Relaxed crystal structures

Ba3Fe2Ga2Al2O12 (P21), relaxed in r2SCAN+U:
{"group": "P2_1", "cell": {"a": 9.274, "b": 8.824, "c": 9.251, "beta": 119.59}, "sites": [["Ba", "2a", 0.0004, 0.0139, 0.0009], ["Ba", "2a", 0.3315, 0.9879, 0.6595], ["Ba", "2a", 0.3364, 0.5, 0.672], ["Fe", "2a", 0.3403, 0.199, 0.0146], ["Fe", "2a", 0.3303, 0.6936, 0.3422], ["Ga", "2a", 0.0159, 0.304, 0.6768], ["Ga", "2a", 0.3261, 0.7979, 0.006], ["Al", "2a", 0.0106, 0.6948, 0.6728], ["Al", "2a", 0.3127, 0.301, 0.333], ["O", "2a", 0.0749, 0.5051, 0.7163], ["O", "2a", 0.0907, 0.763, 0.5471], ["O", "2a", 0.1018, 0.781, 0.87], ["O", "2a", 0.118, 0.7799, 0.2304], ["O", "2a", 0.2061, 0.2007, 0.4154], ["O", "2a", 0.218, 0.2077, 0.7821], ["O", "2a", 0.2282, 0.283, 0.1163], ["O", "2a", 0.3534, 0.9959, 0.0789], ["O", "2a", 0.2838, 0.4923, 0.3654], ["O", "2a", 0.422, 0.6903, 0.2015], ["O", "2a", 0.4366, 0.7604, 0.8904], ["O", "2a", 0.4729, 0.7591, 0.5611]]}

Ba3FeO5 (Pnma), relaxed in r2SCAN+U:
{"group": "Pnma", "cell": {"a": 10.432, "b": 8.344, "c": 7.264}, "sites": [["Ba", "4c", 0.0276, 0.25, 0.1235], ["Ba", "8d", 0.1822, 0.0266, 0.5762], ["Fe", "4c", 0.407, 0.25, 0.8007], ["O", "4c", 0.0032, 0.25, 0.4974], ["O", "4c", 0.2341, 0.25, 0.84], ["O", "4c", 0.2824, 0.25, 0.3387], ["O", "8d", 0.0644, 0.5546, 0.2137]]}

Ba3Fe2O6 (I4/mmm), relaxed in r2SCAN+U:
{"group": "I4/mmm", "cell": {"a": 4.003, "c": 21.476}, "sites": [["Ba", "2a", 0, 0, 0], ["Ba", "4e", 0, 0, 0.1809], ["Fe", "4e", 0, 0, 0.3963], ["O", "4e", 0, 0, 0.3083], ["O", "8g", 0, 0.5, 0.0872]]}

Fe11Ga13O32 (P-1), relaxed in r2SCAN+U:
{"group": "P-1", "cell": {"a": 5.838, "b": 5.885, "c": 19.864, "alpha": 82.14, "beta": 81.63, "gamma": 60.85}, "sites": [["Fe", "1a", 0, 0, 0], ["Fe", "2i", 0.1264, 0.1212, 0.1234], ["Fe", "2i", 0.1265, 0.6253, 0.6255], ["Fe", "2i", 0.3752, 0.8766, 0.8755], ["Fe", "2i", 0.3772, 0.8766, 0.3738], ["Fe", "2i", 0.3807, 0.3736, 0.3742], ["Ga", "1h", 0.5, 0.5, 0.5], ["Ga", "2i", 0.0922, 0.0954, 0.7231], ["Ga", "2i", 0.1274, 0.6223, 0.1241], ["Ga", "2i", 0.1481, 0.1625, 0.5282], ["Ga", "2i", 0.2514, 0.2519, 0.2489], ["Ga", "2i", 0.3363, 0.3557, 0.9708], ["Ga", "2i", 0.4061, 0.3998, 0.7806], ["O", "2i", 0.0442, 0.5605, 0.813], ["O", "2i", 0.0488, 0.0801, 0.818], ["O", "2i", 0.0602, 0.0837, 0.3089], ["O", "2i", 0.0639, 0.5513, 0.3109], ["O", "2i", 0.1675, 0.1976, 0.9374], ["O", "2i", 0.1797, 0.1894, 0.4337], ["O", "2i", 0.1827, 0.7021, 0.9397], ["O", "2i", 0.209, 0.6702, 0.4401], ["O", "2i", 0.3013, 0.3253, 0.066], ["O", "2i", 0.3061, 0.8029, 0.0619], ["O", "2i", 0.309, 0.8063, 0.5607], ["O", "2i", 0.3107, 0.3309, 0.5605], ["O", "2i", 0.4166, 0.4447, 0.1874], ["O", "2i", 0.4263, 0.4374, 0.686], ["O", "2i", 0.4282, 0.9543, 0.1909], ["O", "2i", 0.4505, 0.9188, 0.6928]]}

Fe17O18 (P-1), relaxed in r2SCAN+U:
{"group": "P-1", "cell": {"a": 6.785, "b": 8.057, "c": 8.14, "alpha": 110.88, "beta": 95.08, "gamma": 114.78}, "sites": [["Fe", "1a", 0, 0, 0], ["Fe", "2i", 0.0214, 0.3376, 0.336], ["Fe", "2i", 0.1691, 0.7287, 0.0562], ["Fe", "2i", 0.1808, 0.3973, 0.7178], ["Fe", "2i", 0.1785, 0.0604, 0.3962], ["Fe", "2i", 0.3317, 0.1078, 0.7823], ["Fe", "2i", 0.3343, 0.4488, 0.1171], ["Fe", "2i", 0.3365, 0.7698, 0.4476], ["Fe", "2i", 0.4984, 0.8208, 0.8255], ["O", "2i", 0.0688, 0.8533, 0.5094], ["O", "2i", 0.0878, 0.5505, 0.1999], ["O", "2i", 0.1061, 0.2118, 0.865], ["O", "2i", 0.2271, 0.2209, 0.2378], ["O", "2i", 0.2231, 0.5805, 0.5972], ["O", "2i", 0.2545, 0.907, 0.9201], ["O", "2i", 0.4036, 0.6273, 0.9602], ["O", "2i", 0.4132, 0.311, 0.6561], ["O", "2i", 0.4406, 0.9838, 0.3132]]}

FeGa2O4 (Imma), relaxed in r2SCAN+U:
{"group": "Imma", "cell": {"a": 5.784, "b": 5.991, "c": 8.429}, "sites": [["Fe", "4c", 0.25, 0.25, 0.25], ["Ga", "4a", 0, 0, 0], ["Ga", "4e", 0, 0.25, 0.6356], ["O", "8h", 0, 0.0004, 0.2339], ["O", "8i", 0.2355, 0.25, 0.9967]]}

FeAl2O4 (Imma), relaxed in r2SCAN+U:
{"group": "Imma", "cell": {"a": 5.63, "b": 5.813, "c": 8.232}, "sites": [["Fe", "4c", 0.25, 0.25, 0.25], ["Al", "4a", 0, 0, 0], ["Al", "4e", 0, 0.25, 0.6355], ["O", "8h", 0, -0.0087, 0.2309], ["O", "8i", 0.2354, 0.25, 0.9924]]}

FeAlO3 (R-3), relaxed in r2SCAN+U:
{"group": "R-3", "cell": {"a": 4.913, "c": 13.465}, "sites": [["Fe", "6c", 0, 0, 0.1404], ["Al", "6c", 0, 0, 0.3476], ["O", "18f", 0.0149, 0.3127, 0.2543]]}
